Relaxed point defects in SrSiO3 (P-1)

Each is one defect in a periodic cell, named by the atoms that it adds and removes. Nearby atoms may have rearranged, and its site needn't be the most stable one. Unless it was free, the lattice is the bulk crystal's, which may come from another functional.

One interstitial Co atom (CoO54Si18Sr18, net moment 1 μB), relaxed in r2SCAN with the lattice free:
91
Lattice="-8.73 -6.7554 -0.0283 -5.8343 3.2097 9.0932 -18.0371 9.9349 9.0482" pbc="T T T"
O -9.563 -6.282 1.215
O -9.472 -2.383 2.317
O -5.539 1.521 2.384
Si -10.533 -3.558 2.617
Si -6.967 0.841 2.69
Sr -7.148 -2.8 2.908
Sr -14.072 -2.883 3.044
Sr -11.081 -0.455 3.138
Sr -4.092 -0.407 3.181
O -7.976 1.944 3.428
O -11.654 -2.964 3.6
O -6.75 -0.468 3.586
O -16.924 -0.669 5.445
O -9.896 -0.624 5.441
O -14.805 -3.047 5.493
O -12.943 3.689 5.476
O -11.724 1.281 5.621
O -4.796 1.338 5.659
Sr -8.737 3.594 5.909
Sr -14.494 -0.631 5.964
Si -18.045 -0.086 6.427
Si -11.033 -0.021 6.402
Si -12.728 2.38 6.372
Si -5.841 2.401 6.411
O -12.136 -1.164 6.657
O -14.148 1.695 6.699
O -7.25 1.673 6.709
O -10.4 5.52 6.723
O -17.485 0.593 7.82
O -10.446 0.613 7.82
O -19.069 2.673 7.818
O -11.943 2.729 7.802
O -15.663 7.429 7.797
O -22.268 4.031 8.298
O -8.343 4.016 8.338
O -15.287 4.011 8.374
O -14.912 -1.061 8.539
O -20.078 5.673 8.524
O -13.127 5.684 8.551
Si -18.39 1.548 8.875
Si -11.355 1.569 8.87
Si -16.602 8.334 8.864
Sr -12.482 -1.859 9.018
Sr -14.991 1.493 9.033
Sr -17.669 4.863 9.001
Sr -21.937 1.497 9.072
Sr -10.727 4.866 9.071
Sr -20.154 8.237 9.066
Si -16.052 -1.941 9.243
Si -21.228 4.81 9.229
Si -14.253 4.817 9.287
O -12.543 0.713 9.521
O -19.532 0.679 9.581
O -17.737 7.438 9.552
O -17.355 2.341 9.795
O -24.32 2.372 9.782
O -10.357 2.327 9.86
O -16.964 -1.003 10.31
O -20.56 3.684 10.293
O -13.571 3.699 10.347
O -22.108 5.77 10.3
O -15.154 5.768 10.341
O -25.411 4.744 11.345
O -22.244 0.845 11.442
O -18.315 4.697 11.391
O -20.501 7.617 11.464
Si -26.807 4.019 11.685
Si -19.746 4.023 11.707
Si -21.509 6.39 11.707
Si -14.573 6.422 11.746
Sr -18.126 7.053 12.108
Sr -23.924 2.773 12.202
O -27.829 5.103 12.441
O -20.694 5.163 12.46
O -19.545 2.727 12.624
O -17.826 9.474 12.614
O -22.675 6.929 12.702
O -15.723 6.983 12.712
Co -23.548 5.563 13.746
O -25.876 6.845 14.53
O -20.937 9.439 14.506
O -24.711 4.376 14.735
Sr -28.538 6.812 14.944
Sr -21.358 6.931 15.034
Sr -25.507 9.249 15.07
Sr -18.521 9.311 15.065
Si -25.675 5.571 15.479
Si -22.087 10 15.479
O -27.1 4.885 15.772
O -23.144 8.824 15.757
O -23.111 12.675 16.903
